Relaxed surfaces of NdPtGe (I41md)

Miller indices refer to the conventional cell with roughly a = 4.2 Å, c = 14.8 Å. A slab's termination, or an adsorbate's site, needn't be the most stable one. Unless it was free, the lattice is the bulk crystal's, which may come from another functional.

A (112) slab (10 Ge, 10 Nd and 10 Pt atoms), relaxed in r2SCAN with the first 6 atoms held:
30
Lattice="5.9728 0 0 0 8.0286 0 0 0 27.5286" pbc="T T F"
Pt 0 3.518 13.304
Pt 4.48 7.532 13.304
Nd 1.493 0.687 13.778
Nd 2.986 4.701 13.778
Ge 4.48 1.8 14.224
Ge 0 5.814 14.224
Pt 4.389 1.577 8.114
Pt 0.09 5.592 8.114
Nd 1.451 2.906 8.401
Ge 4.281 3.99 8.403
Nd 3.028 6.92 8.401
Ge 0.198 8.004 8.403
Pt 1.465 0.639 10.452
Pt 3.015 4.653 10.452
Nd 4.482 1.764 11.021
Nd 5.97 5.778 11.021
Ge 1.581 2.9 11.532
Ge 2.899 6.915 11.532
Pt 2.998 2.382 16.111
Pt 1.481 6.396 16.111
Nd 0.008 3.578 16.494
Nd 4.471 7.592 16.494
Ge 1.435 0.699 17.008
Ge 3.045 4.713 17.008
Pt 5.9 1.155 18.928
Pt 4.552 5.169 18.928
Nd 3.038 2.443 19.189
Nd 1.442 6.457 19.189
Ge 0.183 3.473 19.688
Ge 4.297 7.487 19.688

A (110) slab (20 Ge, 20 Nd and 20 Pt atoms), relaxed in r2SCAN:
60
Lattice="5.9728 0 0 0 14.905 0 0 0 30.452" pbc="T T F"
Ge 4.586 12.466 7.807
Nd 1.594 11.358 8.027
Pt 4.436 10.051 8.104
Ge 0.2 8.627 9.017
Pt 2.983 13.69 9.215
Ge 2.671 1.197 9.316
Nd 3.078 7.548 9.413
Nd 5.872 14.825 9.419
Pt 0.098 6.259 9.551
Ge 4.455 4.76 10.581
Pt 4.365 2.338 10.655
Pt 1.524 9.932 10.666
Nd 1.424 3.697 10.769
Nd 4.541 11.134 10.83
Ge 1.618 12.44 10.902
Pt 3.065 6.122 12.095
Nd 0.03 7.426 12.233
Ge 5.906 1.217 12.253
Ge 2.939 8.645 12.305
Pt 5.933 13.641 12.264
Nd 2.979 14.884 12.331
Pt 1.495 2.45 13.675
Nd 4.464 3.715 13.733
Ge 1.542 4.934 13.686
Pt 4.497 9.897 13.741
Nd 1.512 11.162 13.768
Ge 4.476 12.376 13.783
Ge 2.945 1.203 15.24
Pt 0.014 6.17 15.158
Nd 3.001 7.442 15.202
Ge 0.041 8.656 15.212
Nd 5.958 14.895 15.25
Pt 2.973 13.622 15.294
Pt 4.462 2.444 16.711
Nd 1.475 3.709 16.684
Ge 4.483 4.924 16.669
Nd 4.495 11.167 16.719
Pt 1.492 9.902 16.777
Ge 1.444 12.386 16.766
Ge 0.048 1.192 18.147
Nd 0.007 7.432 18.121
Pt 3.026 6.189 18.188
Ge 3.053 8.669 18.199
Nd 2.957 14.878 18.219
Pt 5.894 13.574 18.357
Nd 4.418 3.681 19.622
Ge 1.368 4.987 19.55
Nd 1.562 11.149 19.683
Pt 1.463 2.479 19.786
Pt 4.594 9.79 19.797
Ge 4.504 12.213 19.871
Pt 2.888 13.711 20.901
Nd 5.881 0.095 21.039
Nd 3.087 7.372 21.033
Ge 0.315 8.649 21.136
Pt 0.004 6.237 21.237
Ge 2.787 1.174 21.435
Pt 4.523 2.598 22.348
Nd 1.392 3.906 22.425
Ge 4.373 5.014 22.645

A (101) slab (8 Ge, 8 Nd and 8 Pt atoms), relaxed in r2SCAN with the first 10 atoms held:
24
Lattice="4.2234 0 0 -2.1117 7.7459 0 0 0 30.7578" pbc="T T F"
Pt 0 4.797 12.492
Ge 0 7.177 13.166
Pt 0 0.637 13.508
Ge 0 3.017 14.182
Nd 2.112 5.448 14.871
Nd 2.112 1.288 15.887
Pt 0 3.646 16.555
Ge 0 6.026 17.229
Pt 2.112 7.231 17.571
Ge 0 1.865 18.245
Nd 2.112 3.768 8.1
Pt 0 5.955 8.583
Ge 2.112 0.642 8.877
Pt 0 1.791 9.3
Ge 0 4.091 10.192
Nd 2.112 6.615 10.771
Nd 2.112 2.38 11.816
Nd 2.112 4.325 18.909
Nd 2.112 0.034 19.938
Pt 0 2.454 20.619
Ge 0 4.852 21.328
Pt 2.112 6.056 21.607
Ge 0 0.633 22.347
Nd 2.112 2.913 22.644

A (114) slab (10 Ge, 10 Nd and 10 Pt atoms), relaxed in r2SCAN with the first 12 atoms held:
30
Lattice="5.9728 0 0 2.9864 9.5506 0 0 0 26.8039" pbc="T T F"
Pt 5.973 1.089 11.256
Ge 7.466 8.729 11.637
Nd 2.986 2.084 12.053
Pt 4.48 4.931 12.421
Ge 5.973 3.02 12.803
Nd 7.466 5.926 13.218
Pt 5.973 8.772 13.586
Ge 4.48 6.861 13.968
Nd 5.973 0.217 14.383
Pt 1.493 3.063 14.751
Ge 2.986 1.152 15.133
Nd 4.48 4.058 15.548
Pt 4.469 8.503 8.07
Ge 5.508 6.42 8.537
Nd 7.331 9.455 8.727
Ge 1.286 1.095 9.077
Pt 3.071 2.754 9.3
Nd 6.095 3.842 9.842
Ge 3.343 5.096 10.11
Pt 7.431 6.703 10.102
Nd 4.416 7.898 11.034
Pt 3.022 6.954 15.967
Ge 7.458 5.041 16.246
Nd 5.99 7.953 16.649
Pt 4.486 1.2 17.143
Ge 3.121 8.901 17.545
Nd 1.408 2.224 17.733
Pt 5.813 4.872 18.084
Ge 4.173 3.119 18.692
Nd 2.955 5.88 18.697
